Relaxed point defects in Zn3MgS3Te (R3m)

Each is one defect in a periodic cell, named by the atoms that it adds and removes. Nearby atoms may have rearranged, and its site needn't be the most stable one. Unless it was free, the lattice is the bulk crystal's, which may come from another functional.

Zn in place of one Te atom (Mg7S21Te6Zn22, charge -2), loosely relaxed in r2SCAN:
56
Lattice="-9.9806 3.4574 0 -1.9961 10.3722 0 -1.9961 -1.1525 -13.0771" pbc="T T T"
Zn -6.519 6.27 -12.994
Zn -4.563 9.403 -13.013
Zn -7.051 8.724 -12.859
S -7.968 2.283 -10.76
S -4 2.341 -10.783
S -9.965 5.786 -10.778
S -11.966 9.248 -10.811
S -6.004 5.742 -10.669
S -7.919 9.206 -10.669
S -3.948 9.275 -10.67
Zn -3.96 0.031 -10.053
Zn -9.943 3.484 -10.088
Zn -5.977 3.454 -10.058
Zn -3.995 6.934 -10.115
Zn -11.97 6.955 -10.135
Zn -9.941 10.345 -10.124
Zn -7.969 6.916 -10.036
S -11.967 6.952 -7.767
S -9.947 10.364 -7.764
S -5.981 3.444 -7.689
S -9.958 3.481 -7.729
S -8.008 6.901 -7.689
S -3.983 6.916 -7.742
S -5.988 10.399 -7.7
Zn -1.982 1.196 -7.067
Zn -5.993 8.065 -7.065
Zn -11.931 11.516 -7.093
Zn -5.984 1.148 -6.97
Zn -7.971 4.602 -6.999
Zn -3.98 4.616 -7.013
Zn -9.979 8.088 -7.006
S -11.924 11.505 -4.796
S -1.999 1.193 -4.75
S -7.993 4.615 -4.663
S -3.989 4.594 -4.661
S -10.012 8.097 -4.663
S -6.024 8.059 -4.743
S -8.004 11.531 -4.626
Mg -3.968 9.208 -3.986
Mg -10.001 5.775 -3.857
Mg -5.985 5.78 -3.854
Mg -8.027 2.312 -3.792
Mg -3.981 2.279 -3.781
Mg -2.026 5.813 -3.8
Mg -7.99 9.207 -3.792
Zn -3.623 9.05 -1.527
Te -6.002 5.58 -1.086
Te -10.061 5.979 -1.101
Te -3.905 1.97 -0.988
Te -2.274 6.074 -1.011
Te -7.815 9.31 -1.03
Te -10.234 12.812 -1.009
Zn -2.181 3.657 -0.096
Zn -7.951 6.944 -0.073
Zn -9.974 10.377 -0.142
Zn -5.978 3.218 -0.045

Zn in place of one Te atom (Mg7S21Te6Zn22, charge +1, atomic moments summing to 0.4 μB), loosely relaxed in r2SCAN:
56
Lattice="-9.9806 3.4574 0 -1.9961 10.3722 0 -1.9961 -1.1525 -13.0771" pbc="T T T"
Zn -7.989 2.23 -13.056
Zn -4.168 2.436 -13.057
Zn -11.889 9.2 -13.06
Zn -7.749 8.985 -12.985
Zn -11.944 2.413 -12.916
Zn -6.073 6.013 -12.939
S -7.998 2.281 -10.75
S -10 5.75 -10.768
S -11.972 9.216 -10.756
S -4.031 2.331 -10.748
S -6.017 5.788 -10.671
S -7.972 9.186 -10.707
S -4.019 9.223 -10.669
Zn -9.958 3.472 -10.057
Zn -11.987 6.91 -10.07
Zn -9.98 10.355 -10.062
Zn -4.029 0.032 -10.041
Zn -6.013 3.447 -10.047
Zn -8.026 6.904 -9.995
Zn -3.984 6.892 -10.046
S -9.981 3.466 -7.73
S -6 3.46 -7.711
S -2.003 3.475 -7.736
S -8.009 6.912 -7.677
S -3.989 6.912 -7.717
S -9.969 10.365 -7.73
S -6.001 10.382 -7.716
Zn -1.998 1.179 -7.083
Zn -5.988 8.064 -7.058
Zn -11.956 11.518 -7.084
Zn -5.993 1.155 -7.019
Zn -7.986 4.61 -7.019
Zn -3.997 4.607 -7.023
Zn -9.995 8.074 -7.011
S -1.99 1.192 -4.744
S -7.975 4.625 -4.667
S -3.987 4.599 -4.673
S -9.984 8.083 -4.659
S -5.982 8.067 -4.708
S -11.943 11.51 -4.748
S -7.988 11.527 -4.673
Mg -3.955 9.242 -4.094
Mg -7.991 2.315 -3.936
Mg -3.988 2.291 -3.904
Mg -9.981 5.769 -3.924
Mg -5.968 5.774 -3.901
Mg -2.006 5.777 -3.901
Mg -7.968 9.222 -3.911
Zn -3.825 9.245 -1.33
Te -3.99 2.105 -1.067
Te -10.152 5.784 -1.09
Te -5.901 5.757 -1.066
Te -2.072 5.947 -1.057
Te -7.865 9.169 -1.082
Te -10.098 12.689 -1.101
Zn -8.019 6.81 -0.017

Zn in place of one Te atom (Mg7S21Te6Zn22, charge +3, atomic moments summing to 0.6 μB), loosely relaxed in r2SCAN:
56
Lattice="-9.9806 3.4574 0 -1.9961 10.3722 0 -1.9961 -1.1525 -13.0771" pbc="T T T"
Zn -8.218 2.392 -12.976
Zn -4.088 2.451 -13.003
Zn -7.684 9.201 -12.986
Zn -4.281 9.215 -12.986
Zn -11.819 9.274 -13.031
Zn -5.911 5.494 -12.919
Zn -9.903 5.825 -12.946
S -8.015 2.304 -10.709
S -4.017 2.316 -10.71
S -9.994 5.759 -10.684
S -5.978 5.772 -10.705
S -11.951 9.226 -10.747
S -7.932 9.199 -10.727
S -4.039 9.213 -10.716
Zn -11.996 6.943 -10.063
Zn -9.958 10.353 -10.065
Zn -4.003 0.005 -10.005
Zn -9.994 3.437 -10.048
Zn -5.999 3.441 -10.013
Zn -7.994 6.9 -10.046
Zn -3.958 6.907 -10.05
S -10.001 3.41 -7.684
S -6.009 3.426 -7.695
S -1.994 3.442 -7.705
S -7.999 6.861 -7.73
S -3.986 6.878 -7.715
S -9.936 10.316 -7.74
S -5.976 10.344 -7.652
Zn -1.986 1.152 -7.482
Zn -6.019 7.968 -7.081
Zn -11.916 11.407 -7.084
Zn -6.003 1.141 -7.011
Zn -7.978 4.584 -7.018
Zn -4.029 4.572 -7.041
Zn -9.94 8.034 -7.022
S -3.984 4.528 -4.699
S -7.993 4.556 -4.678
S -9.973 8.009 -4.682
S -6.051 7.968 -4.728
S -11.903 11.413 -4.738
S -8.005 11.481 -4.672
Mg -3.982 9.056 -4.584
S -1.994 0.969 -3.981
Mg -5.975 5.676 -3.964
Mg -7.992 2.271 -3.903
Mg -4.074 2.272 -3.861
Mg -1.999 5.672 -3.95
Mg -9.904 5.755 -3.859
Mg -7.991 9.185 -3.917
Zn -2.002 0.569 -1.661
Te -5.943 5.836 -1.118
Te -1.897 5.89 -1.132
Te -7.758 9.28 -1.072
Te -10.206 12.758 -1.07
Te -4.117 2.37 -1.009
Te -9.995 5.912 -1.018

Zn in place of one Te atom (Mg7S21Te6Zn22, charge -1, atomic moments summing to 0.6 μB), loosely relaxed in r2SCAN:
56
Lattice="-9.9806 3.4574 0 -1.9961 10.3722 0 -1.9961 -1.1525 -13.0771" pbc="T T T"
Zn -7.231 8.731 -12.96
Zn -4.475 9.291 -12.994
Zn -6.31 6.272 -12.916
S -7.983 2.284 -10.758
S -4.021 2.342 -10.761
S -9.985 5.777 -10.762
S -11.977 9.25 -10.8
S -7.939 9.193 -10.702
S -3.996 9.26 -10.683
S -6.011 5.764 -10.642
Zn -9.959 3.481 -10.082
Zn -3.992 6.935 -10.062
Zn -11.986 6.953 -10.123
Zn -9.947 10.34 -10.122
Zn -4.005 0.028 -10.033
Zn -5.998 3.448 -10.045
Zn -8.001 6.923 -10
S -1.998 3.497 -7.766
S -9.941 10.361 -7.771
S -9.975 3.478 -7.735
S -5.998 3.457 -7.687
S -8.028 6.906 -7.673
S -3.984 6.92 -7.716
S -5.999 10.398 -7.699
Zn -1.993 1.202 -7.081
Zn -6.007 8.062 -7.077
Zn -11.921 11.513 -7.116
Zn -5.99 1.156 -6.981
Zn -7.991 4.607 -6.992
Zn -3.989 4.615 -7.013
Zn -9.995 8.091 -6.997
S -2 1.209 -4.763
S -6.02 8.06 -4.755
S -11.911 11.505 -4.817
S -3.99 4.603 -4.658
S -7.992 4.628 -4.647
S -10.003 8.1 -4.646
S -7.999 11.535 -4.633
Mg -3.958 9.221 -4.084
Mg -10.006 5.777 -3.861
Mg -5.978 5.791 -3.851
Mg -8.022 2.317 -3.831
Mg -3.981 2.287 -3.813
Mg -2.023 5.82 -3.83
Mg -7.972 9.216 -3.826
Zn -3.641 9.05 -1.611
Te -10.106 5.892 -1.071
Te -3.92 2.004 -1.003
Te -5.926 5.691 -1.049
Te -2.175 6.063 -1.012
Te -7.778 9.242 -1.036
Te -10.192 12.797 -1.03
Zn -9.892 10.393 -0.09
Zn -5.97 3.305 -0.028
Zn -2.183 3.652 -0.043
Zn -7.99 6.875 -0.042
